Relaxed structures from a DFT study of F on N's site next to P on N's site in GaN (P63mc)

They can include metastable forms and reference structures, such as a clean host or a free molecule. Learned potentials proposed many of the starting structures, and made any amorphous part.

A periodic cell (FGa78N76P, charge +2), relaxed in HSE06:
156
Lattice="11.1469 -2.7582 5.178 -1.5924 -8.2745 10.356 6.3697 -5.5163 -10.356" pbc="T T T"
N 7.967 -6.429 -8.383
Ga 6.361 -7.353 -7.784
N 6.366 -7.353 -5.827
N 9.56 -7.367 -5.822
N 12.746 -7.361 -5.81
N 4.771 -4.605 -5.826
Ga 6.372 -9.185 -5.183
Ga 9.541 -9.2 -5.168
Ga 7.964 -6.464 -5.227
Ga 4.775 -6.44 -5.189
Ga 11.148 -6.446 -5.199
N 15.917 -9.2 -3.251
N 11.149 -6.455 -3.251
N 6.388 -9.171 -3.229
N 9.551 -9.191 -3.218
N 12.732 -9.194 -3.21
N 4.785 -6.435 -3.231
N 7.97 -6.446 -3.24
N 3.199 -3.682 -3.227
N 6.361 -3.668 -3.237
Ga 7.965 -4.596 -2.92
Ga 4.798 -10.069 -2.592
Ga 7.963 -10.114 -2.59
Ga 11.144 -10.114 -2.587
Ga 14.332 -10.116 -2.598
Ga 9.568 -7.359 -2.606
Ga 12.742 -7.361 -2.585
Ga 15.914 -7.369 -2.606
Ga 6.367 -7.35 -2.606
Ga 4.775 -4.608 -2.606
F 7.904 -4.631 -0.748
N 11.225 -4.632 -0.74
N 6.37 -12.871 -0.631
N 4.772 -10.115 -0.64
N 7.963 -10.106 -0.634
N 11.152 -10.109 -0.638
N 14.336 -10.112 -0.646
N 3.188 -7.356 -0.64
N 6.355 -7.355 -0.646
N 12.741 -7.357 -0.637
N 9.561 -7.338 -0.641
N 4.766 -4.609 -0.646
N 3.201 -1.842 -0.629
Ga 4.789 -11.949 0.025
Ga 7.96 -11.949 0.002
Ga 11.148 -11.945 -0.002
Ga 14.331 -11.943 -0.006
Ga 6.352 -9.227 -0.001
Ga 9.571 -9.218 0.001
Ga 12.749 -9.198 -0.008
Ga 4.758 -6.446 0.016
Ga 11.169 -6.438 0.006
Ga 14.334 -6.44 -0.007
Ga 3.141 -3.679 0
Ga 1.611 -0.909 0.028
Ga 7.952 -6.685 0.084
Ga 6.141 -3.559 0.087
N 11.129 -11.928 1.945
N 14.337 -11.945 1.947
N 3.184 -9.198 1.947
N 6.353 -9.224 1.946
N 9.549 -9.181 1.947
N 12.754 -9.217 1.941
N 11.189 -6.497 1.949
N 3.144 -3.679 1.946
P 9.508 -3.705 1.908
N 9.557 -14.712 1.953
N 4.777 -11.964 1.971
N 7.96 -11.952 1.958
N 7.902 -6.516 1.964
N 1.587 -6.437 1.952
N 4.756 -6.445 1.96
N 6.263 -3.683 1.968
Ga 6.373 -12.869 2.598
Ga 9.556 -12.867 2.58
Ga 12.72 -12.815 2.585
Ga 4.761 -10.129 2.584
Ga 7.963 -10.112 2.58
Ga 11.146 -10.099 2.577
Ga 14.339 -10.118 2.585
Ga 3.162 -7.368 2.594
Ga 6.304 -7.418 2.613
Ga 9.57 -7.354 2.608
Ga 12.773 -7.402 2.584
Ga 1.567 -4.604 2.598
Ga 4.684 -4.618 2.62
Ga 3.184 -1.843 2.585
Ga 6.375 -1.818 2.611
Ga 7.719 -4.733 2.68
Ga 11.347 -4.711 2.668
N 9.566 -12.874 4.537
N 12.742 -12.865 4.533
N 1.615 -10.119 4.536
N 4.775 -10.111 4.533
N 7.967 -10.101 4.536
N 11.151 -10.105 4.524
N 3.177 -7.357 4.544
N 6.354 -7.361 4.547
N 12.733 -7.368 4.535
N 9.55 -7.341 4.542
N 1.586 -4.6 4.547
N 14.33 -15.594 4.589
N 6.375 -12.868 4.573
N 4.76 -4.602 4.555
N 7.914 -4.624 4.588
N 11.184 -4.614 4.59
Ga 4.75 -11.942 5.132
Ga 7.99 -11.936 5.131
Ga 9.549 -3.682 5.145
Ga 12.726 -14.694 5.201
Ga 14.329 -11.953 5.176
Ga 11.161 -11.939 5.155
Ga 3.193 -9.19 5.178
Ga 6.361 -9.196 5.163
Ga 9.57 -9.183 5.156
Ga 12.74 -9.202 5.179
Ga 7.949 -6.46 5.208
Ga 11.147 -6.452 5.202
Ga 1.59 -6.436 5.183
Ga 4.764 -6.44 5.19
Ga 6.342 -3.674 5.21
N 12.73 -14.708 7.141
N 7.987 -11.937 7.133
N 11.17 -11.941 7.101
N 3.216 -9.19 7.132
N 6.362 -9.182 7.109
N 9.577 -9.178 7.1
N 1.591 -6.435 7.134
N 4.772 -6.432 7.136
N 7.956 -6.445 7.144
N 11.138 -6.438 7.14
Ga 9.612 -12.897 7.679
Ga 7.974 -10.051 7.681
Ga 12.747 -12.872 7.763
Ga 1.648 -10.118 7.771
Ga 4.795 -10.101 7.754
Ga 11.148 -10.112 7.759
Ga 0.001 -7.356 7.773
Ga 3.184 -7.349 7.765
Ga 6.361 -7.346 7.769
Ga 9.552 -7.348 7.769
N 7.972 -10.029 9.617
N 4.796 -10.114 9.718
N 11.14 -10.118 9.719
N 3.185 -7.347 9.719
N 6.366 -7.35 9.718
N 9.557 -7.336 9.716
Ga 8.201 -11.815 10.108
Ga 11.201 -11.952 10.354
Ga 3.176 -9.163 10.363
Ga 6.381 -9.171 10.364
Ga 9.582 -9.15 10.355
N 11.222 -11.959 12.306
N 6.336 -9.126 12.306
N 9.587 -9.133 12.305
Ga 7.961 -9.883 13.023

A periodic cell (FGa78N76P), relaxed in HSE06:
156
Lattice="11.1469 -2.7582 5.178 -1.5924 -8.2745 10.356 6.3697 -5.5163 -10.356" pbc="T T T"
N 7.958 -6.432 -8.41
Ga 6.36 -7.348 -7.786
N 9.55 -7.369 -5.868
N 12.764 -7.365 -5.827
N 6.363 -7.329 -5.839
N 4.741 -4.579 -5.827
Ga 11.147 -6.482 -5.275
Ga 6.389 -9.155 -5.182
Ga 4.776 -6.419 -5.186
Ga 7.967 -6.445 -5.243
N 7.97 -6.471 -3.304
N 11.135 -6.515 -3.347
N 6.349 -3.663 -3.288
N 6.376 -9.184 -3.227
N 9.559 -9.215 -3.234
N 12.743 -9.211 -3.234
N 15.915 -9.189 -3.236
N 4.785 -6.429 -3.228
N 3.185 -3.673 -3.221
Ga 7.976 -4.596 -2.819
Ga 4.783 -10.097 -2.584
Ga 7.962 -10.114 -2.593
Ga 11.154 -10.13 -2.598
Ga 14.336 -10.122 -2.598
Ga 9.548 -7.378 -2.623
Ga 12.726 -7.376 -2.606
Ga 15.9 -7.352 -2.597
Ga 6.381 -7.347 -2.598
Ga 4.787 -4.59 -2.597
F 11.31 -5.262 -1.139
N 9.558 -7.494 -0.66
N 6.355 -12.866 -0.608
N 11.166 -10.151 -0.643
N 4.758 -10.119 -0.631
N 7.939 -10.14 -0.638
N 14.356 -10.128 -0.645
N 3.193 -7.35 -0.632
N 6.357 -7.397 -0.641
N 12.764 -7.437 -0.641
N 4.765 -4.59 -0.64
P 8.218 -4.524 -0.604
N 3.191 -1.844 -0.612
Ga 7.949 -11.964 0.006
Ga 11.156 -11.976 -0.006
Ga 14.342 -11.953 -0.003
Ga 4.766 -11.947 0.021
Ga 9.554 -9.299 -0.007
Ga 12.771 -9.258 -0.001
Ga 3.178 -9.188 0.01
Ga 6.346 -9.222 -0.002
Ga 4.791 -6.431 0.004
Ga 14.295 -6.409 0.003
Ga 3.173 -3.684 -0.001
Ga 1.591 -0.922 -0.004
Ga 11.141 -6.737 0.058
Ga 7.979 -6.627 0.073
Ga 6.281 -3.592 0.06
N 11.153 -11.953 1.948
N 6.352 -9.197 1.948
N 9.562 -9.203 1.944
N 1.595 -6.432 1.945
N 11.147 -6.433 1.944
N 3.182 -3.691 1.944
N 9.559 -14.708 1.953
N 4.761 -11.945 1.967
N 7.96 -11.948 1.958
N 14.337 -11.944 1.951
N 3.156 -9.193 1.965
N 12.746 -9.198 1.952
N 7.963 -6.482 2.01
N 4.779 -6.439 1.957
N 6.343 -3.668 1.998
N 9.583 -3.633 2.092
Ga 3.181 -1.848 2.549
Ga 6.357 -12.869 2.57
Ga 9.561 -12.87 2.569
Ga 12.748 -12.868 2.58
Ga 4.755 -10.104 2.591
Ga 7.953 -10.1 2.57
Ga 11.154 -10.116 2.581
Ga 14.344 -10.111 2.594
Ga 3.18 -7.351 2.592
Ga 6.354 -7.368 2.616
Ga 9.558 -7.373 2.623
Ga 12.757 -7.359 2.596
Ga 1.591 -4.595 2.593
Ga 4.767 -4.604 2.607
Ga 7.973 -4.592 2.564
Ga 11.175 -4.578 2.626
Ga 6.385 -1.83 2.59
N 6.356 -12.859 4.521
N 9.568 -12.876 4.525
N 12.745 -12.867 4.533
N 4.74 -10.09 4.535
N 7.954 -10.08 4.51
N 11.149 -10.102 4.529
N 12.732 -7.357 4.537
N 3.188 -7.347 4.544
N 1.606 -4.563 4.54
N 7.962 -4.61 4.534
N 14.323 -15.61 4.584
N 6.364 -7.362 4.559
N 9.563 -7.359 4.556
N 4.778 -4.605 4.553
N 11.151 -4.612 4.571
Ga 4.741 -11.932 5.129
Ga 7.961 -11.919 5.073
Ga 11.17 -11.934 5.135
Ga 12.731 -14.696 5.196
Ga 3.126 -9.184 5.184
Ga 6.35 -9.197 5.183
Ga 9.554 -9.194 5.18
Ga 12.745 -9.191 5.177
Ga 1.624 -6.395 5.183
Ga 4.778 -6.443 5.189
Ga 7.961 -6.44 5.176
Ga 11.149 -6.441 5.193
Ga 3.195 -3.673 5.172
Ga 6.38 -3.69 5.167
Ga 9.547 -3.679 5.162
N 7.994 -11.916 7.012
N 12.711 -14.694 7.148
N 11.144 -11.936 7.101
N 3.192 -9.193 7.134
N 6.379 -9.209 7.132
N 9.563 -9.186 7.123
N 4.782 -6.451 7.137
N 1.601 -6.429 7.137
N 7.964 -6.443 7.128
N 11.151 -6.434 7.134
Ga 9.548 -12.923 7.404
Ga 12.703 -12.858 7.806
Ga 1.615 -10.11 7.791
Ga 4.783 -10.116 7.764
Ga 7.982 -10.109 7.779
Ga 11.148 -10.095 7.775
Ga 3.185 -7.357 7.77
Ga 6.377 -7.367 7.77
Ga 0.009 -7.33 7.8
Ga 9.559 -7.348 7.765
N 4.756 -10.06 9.719
N 8.012 -9.968 9.713
N 11.197 -10.007 9.71
N 3.173 -7.343 9.723
N 6.377 -7.348 9.72
N 9.582 -7.289 9.712
N 12.62 -12.824 9.759
Ga 3.174 -9.17 10.358
Ga 6.384 -9.19 10.355
Ga 9.606 -9.099 10.354
Ga 10.998 -11.816 10.453
Ga 8.476 -11.708 10.53
N 6.378 -9.186 12.311
N 9.568 -9.172 12.319
N 11.194 -11.93 12.412
Ga 7.969 -10.071 12.997

A periodic cell (FGa78N76P, charge +2), relaxed in DD-r2SCAN (18.4% exact exchange):
156
Lattice="11.0986 -2.7462 5.1569 -1.5855 -8.2385 10.3138 6.342 -5.4924 -10.3138" pbc="T T T"
N 7.934 -6.401 -8.346
Ga 6.335 -7.321 -7.749
N 6.339 -7.321 -5.8
N 9.519 -7.335 -5.795
N 12.692 -7.33 -5.785
N 4.751 -4.585 -5.799
Ga 6.345 -9.145 -5.159
Ga 4.755 -6.412 -5.165
Ga 7.93 -6.435 -5.201
Ga 11.101 -6.418 -5.175
Ga 9.501 -9.16 -5.144
N 9.511 -9.151 -3.202
N 12.678 -9.154 -3.194
N 15.849 -9.16 -3.233
N 6.361 -9.131 -3.213
N 4.765 -6.407 -3.215
N 7.936 -6.418 -3.222
N 11.102 -6.427 -3.235
N 3.186 -3.666 -3.211
N 6.335 -3.652 -3.22
Ga 7.93 -4.576 -2.899
Ga 7.929 -10.07 -2.576
Ga 11.096 -10.069 -2.573
Ga 14.27 -10.072 -2.584
Ga 4.778 -10.025 -2.578
Ga 6.34 -7.318 -2.591
Ga 9.528 -7.327 -2.592
Ga 12.688 -7.329 -2.571
Ga 15.846 -7.336 -2.591
Ga 4.755 -4.588 -2.592
F 7.866 -4.613 -0.744
N 11.177 -4.611 -0.735
N 6.344 -12.815 -0.626
N 4.753 -10.07 -0.634
N 7.93 -10.061 -0.629
N 11.103 -10.064 -0.633
N 14.274 -10.068 -0.641
N 3.175 -7.324 -0.635
N 6.328 -7.321 -0.641
N 9.519 -7.304 -0.636
N 12.687 -7.325 -0.632
N 4.748 -4.59 -0.641
N 3.189 -1.834 -0.624
Ga 4.769 -11.897 0.028
Ga 7.927 -11.897 0.005
Ga 11.1 -11.892 0.001
Ga 14.269 -11.891 -0.002
Ga 6.326 -9.186 0.002
Ga 9.529 -9.176 0.004
Ga 12.695 -9.158 -0.005
Ga 4.738 -6.418 0.019
Ga 11.122 -6.41 0.009
Ga 14.273 -6.412 -0.003
Ga 3.129 -3.663 0.003
Ga 1.605 -0.905 0.031
Ga 7.917 -6.648 0.085
Ga 6.122 -3.548 0.088
N 9.516 -14.648 1.948
N 11.081 -11.876 1.94
N 14.276 -11.893 1.942
N 3.171 -9.158 1.942
N 6.326 -9.184 1.94
N 12.7 -9.177 1.936
N 9.508 -9.14 1.941
N 11.142 -6.468 1.944
N 1.582 -6.409 1.947
N 3.132 -3.663 1.941
P 9.466 -3.689 1.9
N 4.758 -11.912 1.966
N 7.926 -11.9 1.952
N 7.868 -6.487 1.958
N 4.736 -6.417 1.954
N 6.238 -3.668 1.961
Ga 6.346 -12.813 2.591
Ga 9.516 -12.811 2.573
Ga 12.666 -12.759 2.577
Ga 4.741 -10.085 2.577
Ga 7.929 -10.068 2.572
Ga 11.098 -10.055 2.569
Ga 14.278 -10.074 2.577
Ga 6.278 -7.385 2.605
Ga 12.719 -7.37 2.577
Ga 3.149 -7.336 2.586
Ga 9.529 -7.321 2.599
Ga 1.561 -4.583 2.59
Ga 4.665 -4.598 2.611
Ga 3.171 -1.835 2.577
Ga 6.348 -1.811 2.602
Ga 7.687 -4.712 2.673
Ga 11.297 -4.69 2.66
N 9.525 -12.818 4.521
N 12.687 -12.81 4.517
N 1.608 -10.075 4.52
N 4.755 -10.068 4.517
N 7.933 -10.057 4.52
N 11.104 -10.061 4.508
N 3.164 -7.325 4.529
N 6.328 -7.328 4.531
N 9.509 -7.309 4.526
N 12.679 -7.336 4.519
N 1.58 -4.58 4.531
N 4.74 -4.581 4.539
N 14.269 -15.527 4.573
N 6.348 -12.812 4.557
N 7.881 -4.603 4.573
N 11.136 -4.593 4.574
Ga 4.73 -11.89 5.115
Ga 7.956 -11.884 5.115
Ga 11.113 -11.887 5.137
Ga 6.334 -9.156 5.145
Ga 9.529 -9.143 5.137
Ga 9.508 -3.666 5.13
Ga 12.672 -14.63 5.182
Ga 14.267 -11.901 5.158
Ga 12.685 -9.162 5.161
Ga 3.18 -9.15 5.16
Ga 1.584 -6.408 5.165
Ga 4.745 -6.411 5.172
Ga 7.915 -6.432 5.19
Ga 11.1 -6.423 5.184
Ga 6.316 -3.658 5.192
N 12.676 -14.644 7.115
N 7.952 -11.886 7.109
N 11.123 -11.888 7.074
N 3.203 -9.15 7.106
N 6.335 -9.142 7.082
N 9.537 -9.137 7.074
N 1.585 -6.407 7.108
N 4.752 -6.403 7.109
N 7.922 -6.417 7.118
N 11.091 -6.409 7.114
Ga 9.572 -12.841 7.65
Ga 12.693 -12.816 7.734
Ga 1.642 -10.074 7.743
Ga 4.775 -10.057 7.726
Ga 11.1 -10.068 7.73
Ga 7.94 -10.006 7.653
Ga 0.002 -7.324 7.744
Ga 3.171 -7.317 7.737
Ga 6.334 -7.314 7.741
Ga 9.512 -7.316 7.74
N 7.937 -9.986 9.58
N 4.778 -10.072 9.681
N 11.093 -10.074 9.682
N 3.173 -7.315 9.682
N 6.339 -7.317 9.681
N 9.517 -7.304 9.679
Ga 8.163 -11.765 10.067
Ga 11.153 -11.901 10.315
Ga 3.165 -9.124 10.324
Ga 6.354 -9.131 10.324
Ga 9.54 -9.11 10.316
N 11.174 -11.907 12.258
N 6.309 -9.085 12.258
N 9.546 -9.093 12.257
Ga 7.927 -9.841 12.973

A periodic cell (FGa78N76P), relaxed in DD-r2SCAN (18.4% exact exchange):
156
Lattice="11.0986 -2.7462 5.1569 -1.5855 -8.2385 10.3138 6.342 -5.4924 -10.3138" pbc="T T T"
N 7.923 -6.407 -8.376
Ga 6.331 -7.32 -7.753
N 6.334 -7.3 -5.815
N 9.507 -7.341 -5.845
N 12.708 -7.337 -5.803
N 4.719 -4.561 -5.802
Ga 11.098 -6.457 -5.253
Ga 6.36 -9.118 -5.16
Ga 4.754 -6.394 -5.163
Ga 7.932 -6.421 -5.221
N 11.085 -6.492 -3.334
N 7.935 -6.446 -3.291
N 6.321 -3.651 -3.274
N 9.516 -9.179 -3.221
N 12.686 -9.175 -3.22
N 15.844 -9.152 -3.222
N 6.347 -9.148 -3.213
N 4.763 -6.405 -3.214
N 3.17 -3.66 -3.207
Ga 7.941 -4.579 -2.806
Ga 4.761 -10.056 -2.573
Ga 7.926 -10.073 -2.581
Ga 11.104 -10.089 -2.586
Ga 14.273 -10.082 -2.586
Ga 9.505 -7.35 -2.612
Ga 6.353 -7.318 -2.586
Ga 12.669 -7.348 -2.594
Ga 15.829 -7.323 -2.586
Ga 4.766 -4.573 -2.586
F 11.274 -5.249 -1.141
N 9.516 -7.464 -0.657
N 6.326 -12.813 -0.605
N 4.735 -10.078 -0.628
N 7.903 -10.099 -0.634
N 11.116 -10.111 -0.64
N 14.292 -10.087 -0.642
N 6.329 -7.368 -0.638
N 12.709 -7.41 -0.638
N 3.177 -7.322 -0.629
N 4.745 -4.573 -0.637
P 8.184 -4.51 -0.602
N 3.176 -1.839 -0.609
Ga 4.744 -11.898 0.022
Ga 7.913 -11.915 0.007
Ga 11.106 -11.928 -0.005
Ga 14.279 -11.904 -0.002
Ga 9.512 -9.262 -0.006
Ga 6.317 -9.186 0
Ga 12.714 -9.222 0
Ga 4.77 -6.406 0.004
Ga 14.231 -6.384 0.004
Ga 3.158 -3.672 0
Ga 1.583 -0.921 -0.003
Ga 11.092 -6.708 0.056
Ga 7.944 -6.601 0.074
Ga 6.255 -3.581 0.061
N 9.516 -14.647 1.946
N 11.103 -11.904 1.94
N 14.274 -11.895 1.944
N 6.323 -9.161 1.941
N 9.519 -9.166 1.936
N 12.69 -9.161 1.944
N 1.587 -6.407 1.938
N 4.757 -6.414 1.949
N 11.098 -6.407 1.935
N 3.167 -3.678 1.937
N 4.739 -11.896 1.96
N 7.925 -11.899 1.951
N 3.14 -9.157 1.958
N 7.927 -6.457 2.003
N 6.315 -3.656 1.991
N 9.541 -3.619 2.084
Ga 3.166 -1.844 2.539
Ga 6.329 -12.816 2.56
Ga 9.518 -12.817 2.56
Ga 12.692 -12.815 2.571
Ga 4.732 -10.063 2.581
Ga 7.918 -10.059 2.56
Ga 11.104 -10.076 2.572
Ga 14.281 -10.07 2.584
Ga 3.164 -7.322 2.583
Ga 6.325 -7.339 2.607
Ga 9.516 -7.343 2.613
Ga 12.7 -7.33 2.585
Ga 1.583 -4.579 2.583
Ga 4.745 -4.587 2.597
Ga 7.938 -4.576 2.557
Ga 11.125 -4.561 2.617
Ga 6.356 -1.826 2.58
N 6.328 -12.806 4.504
N 9.525 -12.823 4.508
N 12.688 -12.814 4.515
N 11.099 -10.061 4.512
N 4.716 -10.049 4.517
N 7.918 -10.04 4.492
N 3.173 -7.319 4.526
N 6.335 -7.333 4.541
N 9.521 -7.33 4.538
N 12.676 -7.329 4.518
N 4.756 -4.589 4.535
N 7.926 -4.594 4.517
N 1.598 -4.547 4.522
N 14.26 -15.545 4.567
N 11.101 -4.595 4.553
Ga 4.719 -11.883 5.109
Ga 7.926 -11.871 5.054
Ga 11.119 -11.885 5.117
Ga 6.351 -3.678 5.147
Ga 9.505 -3.666 5.143
Ga 12.674 -14.635 5.176
Ga 14.261 -11.898 5.168
Ga 6.32 -9.16 5.163
Ga 9.511 -9.157 5.16
Ga 12.688 -9.155 5.157
Ga 3.109 -9.148 5.164
Ga 1.615 -6.371 5.164
Ga 4.756 -6.419 5.169
Ga 7.925 -6.415 5.156
Ga 11.1 -6.416 5.173
Ga 3.18 -3.661 5.151
N 7.959 -11.868 6.985
N 12.654 -14.633 7.12
N 11.093 -11.888 7.073
N 3.177 -9.156 7.105
N 6.351 -9.173 7.104
N 9.521 -9.149 7.095
N 1.593 -6.404 7.109
N 4.76 -6.427 7.108
N 7.928 -6.419 7.099
N 11.102 -6.409 7.106
Ga 9.506 -12.872 7.377
Ga 4.761 -10.075 7.733
Ga 7.947 -10.068 7.748
Ga 11.099 -10.055 7.745
Ga 3.17 -7.328 7.739
Ga 6.349 -7.339 7.739
Ga 9.517 -7.319 7.735
Ga 12.645 -12.806 7.776
Ga 1.606 -10.07 7.759
Ga 0.008 -7.301 7.769
N 12.56 -12.771 9.721
N 4.734 -10.02 9.68
N 11.147 -9.966 9.671
N 7.977 -9.927 9.675
N 3.158 -7.314 9.684
N 6.348 -7.319 9.681
N 9.54 -7.259 9.673
Ga 6.355 -9.153 10.314
Ga 3.159 -9.134 10.317
Ga 9.563 -9.061 10.313
Ga 10.941 -11.769 10.41
Ga 8.439 -11.661 10.488
N 6.349 -9.149 12.261
N 9.526 -9.135 12.27
N 11.144 -11.881 12.362
Ga 7.933 -10.029 12.945

A periodic cell (FGa78N76P, charge +2), relaxed in r2SCAN:
156
Lattice="11.1433 -2.7573 5.1844 -1.5919 -8.2718 10.3687 6.3676 -5.5145 -10.3687" pbc="T T T"
N 7.965 -6.427 -8.393
Ga 6.36 -7.35 -7.789
N 6.365 -7.35 -5.832
N 9.557 -7.365 -5.827
N 12.743 -7.359 -5.816
N 4.77 -4.603 -5.831
Ga 6.371 -9.182 -5.185
Ga 9.539 -9.197 -5.171
Ga 7.962 -6.46 -5.228
Ga 4.774 -6.438 -5.191
Ga 11.146 -6.444 -5.201
N 15.913 -9.197 -3.253
N 11.147 -6.453 -3.253
N 6.387 -9.168 -3.231
N 9.549 -9.188 -3.22
N 12.729 -9.191 -3.212
N 4.784 -6.433 -3.233
N 7.968 -6.444 -3.241
N 3.199 -3.681 -3.229
N 6.36 -3.667 -3.238
Ga 7.963 -4.594 -2.91
Ga 4.798 -10.065 -2.591
Ga 7.961 -10.111 -2.589
Ga 11.141 -10.11 -2.586
Ga 14.328 -10.112 -2.597
Ga 9.566 -7.356 -2.604
Ga 12.739 -7.359 -2.584
Ga 15.91 -7.366 -2.604
Ga 6.366 -7.347 -2.604
Ga 4.774 -4.607 -2.605
F 7.897 -4.631 -0.747
N 11.222 -4.63 -0.739
N 6.369 -12.867 -0.631
N 4.772 -10.111 -0.639
N 7.962 -10.102 -0.633
N 11.149 -10.105 -0.637
N 14.332 -10.108 -0.645
N 3.188 -7.354 -0.639
N 6.353 -7.352 -0.645
N 12.738 -7.355 -0.636
N 9.559 -7.334 -0.64
N 4.766 -4.609 -0.646
N 3.201 -1.841 -0.628
Ga 4.788 -11.944 0.028
Ga 7.959 -11.946 0.006
Ga 11.145 -11.941 0.002
Ga 14.327 -11.939 -0.001
Ga 6.352 -9.224 0.004
Ga 9.567 -9.214 0.005
Ga 12.746 -9.194 -0.004
Ga 4.757 -6.444 0.02
Ga 11.167 -6.436 0.01
Ga 14.33 -6.438 -0.002
Ga 3.142 -3.677 0.005
Ga 1.612 -0.909 0.031
Ga 7.949 -6.677 0.086
Ga 6.146 -3.562 0.089
N 11.126 -11.924 1.949
N 12.751 -9.214 1.945
P 9.506 -3.703 1.912
N 9.554 -14.707 1.958
N 4.776 -11.96 1.974
N 7.958 -11.948 1.961
N 14.334 -11.941 1.951
N 3.184 -9.195 1.952
N 6.351 -9.221 1.95
N 9.546 -9.178 1.951
N 7.901 -6.514 1.969
N 11.187 -6.495 1.954
N 1.588 -6.435 1.957
N 4.755 -6.443 1.964
N 3.144 -3.677 1.951
N 6.262 -3.682 1.972
Ga 6.371 -12.865 2.604
Ga 9.554 -12.862 2.588
Ga 12.717 -12.811 2.592
Ga 4.76 -10.126 2.591
Ga 7.961 -10.108 2.587
Ga 11.143 -10.095 2.584
Ga 14.336 -10.115 2.592
Ga 3.162 -7.366 2.601
Ga 6.303 -7.415 2.62
Ga 9.568 -7.351 2.614
Ga 12.771 -7.399 2.592
Ga 1.567 -4.602 2.605
Ga 4.684 -4.617 2.626
Ga 3.184 -1.842 2.592
Ga 6.373 -1.817 2.617
Ga 7.72 -4.729 2.685
Ga 11.341 -4.708 2.673
N 9.563 -12.87 4.544
N 12.738 -12.861 4.54
N 1.615 -10.116 4.544
N 4.774 -10.108 4.54
N 7.965 -10.098 4.543
N 11.149 -10.101 4.531
N 12.731 -7.366 4.543
N 9.548 -7.339 4.549
N 14.326 -15.589 4.596
N 6.373 -12.864 4.577
N 3.177 -7.354 4.552
N 6.353 -7.358 4.554
N 1.586 -4.599 4.554
N 4.759 -4.6 4.562
N 7.912 -4.622 4.595
N 11.181 -4.612 4.597
Ga 4.75 -11.939 5.143
Ga 7.987 -11.933 5.142
Ga 12.723 -14.689 5.21
Ga 11.158 -11.935 5.165
Ga 14.325 -11.949 5.187
Ga 3.193 -9.187 5.189
Ga 6.36 -9.193 5.173
Ga 9.568 -9.18 5.166
Ga 12.737 -9.199 5.19
Ga 7.947 -6.458 5.217
Ga 1.591 -6.433 5.194
Ga 4.764 -6.437 5.2
Ga 11.145 -6.449 5.212
Ga 6.341 -3.673 5.22
Ga 9.546 -3.68 5.156
N 7.985 -11.933 7.144
N 11.167 -11.936 7.111
N 3.216 -9.187 7.143
N 6.361 -9.179 7.119
N 9.575 -9.174 7.111
N 1.592 -6.433 7.145
N 4.772 -6.429 7.146
N 12.727 -14.703 7.151
N 7.954 -6.443 7.154
N 11.135 -6.435 7.151
Ga 9.61 -12.893 7.693
Ga 7.972 -10.047 7.695
Ga 12.743 -12.868 7.776
Ga 1.649 -10.115 7.785
Ga 4.795 -10.098 7.768
Ga 11.145 -10.109 7.772
Ga 0.003 -7.353 7.786
Ga 3.184 -7.347 7.779
Ga 6.359 -7.343 7.783
Ga 9.55 -7.346 7.782
N 7.969 -10.025 9.631
N 4.797 -10.112 9.732
N 11.138 -10.114 9.732
N 3.186 -7.345 9.732
N 6.365 -7.346 9.731
N 9.555 -7.334 9.73
Ga 8.197 -11.812 10.127
Ga 11.198 -11.948 10.371
Ga 3.177 -9.161 10.38
Ga 6.38 -9.168 10.38
Ga 9.579 -9.147 10.372
N 11.22 -11.954 12.323
N 6.335 -9.122 12.323
N 9.585 -9.13 12.322
Ga 7.959 -9.883 13.042
